Relaxed crystal structures

Cs2LiAlF6 (Fm-3m), relaxed in r2SCAN+rVV10:
{"group": "Fm-3m", "cell": {"a": 8.415}, "sites": [["Cs", "8c", 0.25, 0.25, 0.25], ["Li", "4a", 0, 0, 0], ["Al", "4b", 0.5, 0.5, 0.5], ["F", "24e", 0.2811, 0, 0]]}

K2LiAlF6 (Fm-3m), relaxed in r2SCAN+rVV10:
{"group": "Fm-3m", "cell": {"a": 7.764}, "sites": [["K", "8c", 0.25, 0.25, 0.25], ["Li", "4a", 0, 0, 0], ["Al", "4b", 0.5, 0.5, 0.5], ["F", "24e", 0.266, 0, 0]]}

Cs2LiAcBr6 (Fm-3m), relaxed in r2SCAN+rVV10:
{"group": "Fm-3m", "cell": {"a": 11.351}, "sites": [["Cs", "8c", 0.25, 0.25, 0.25], ["Li", "4a", 0, 0, 0], ["Ac", "4b", 0.5, 0.5, 0.5], ["Br", "24e", 0.237, 0, 0]]}

Cs2BaCaCl6 (Fm-3m), relaxed in r2SCAN+rVV10:
{"group": "Fm-3m", "cell": {"a": 11.278}, "sites": [["Cs", "8c", 0.25, 0.25, 0.25], ["Ca", "4a", 0, 0, 0], ["Ba", "4b", 0.5, 0.5, 0.5], ["Cl", "24e", 0.2376, 0, 0]]}

Cs2SrCaBr6 (Fm-3m), relaxed in r2SCAN+rVV10:
{"group": "Fm-3m", "cell": {"a": 11.561}, "sites": [["Cs", "8c", 0.25, 0.25, 0.25], ["Ca", "4a", 0, 0, 0], ["Sr", "4b", 0.5, 0.5, 0.5], ["Br", "24e", 0.2445, 0, 0]]}

Cs3ScCl6 (Fm-3m), relaxed in r2SCAN+rVV10:
{"group": "Fm-3m", "cell": {"a": 11.32}, "sites": [["Cs", "8c", 0.25, 0.25, 0.25], ["Cs", "4a", 0, 0, 0], ["Sc", "4b", 0.5, 0.5, 0.5], ["Cl", "24e", 0.2814, 0, 0]]}
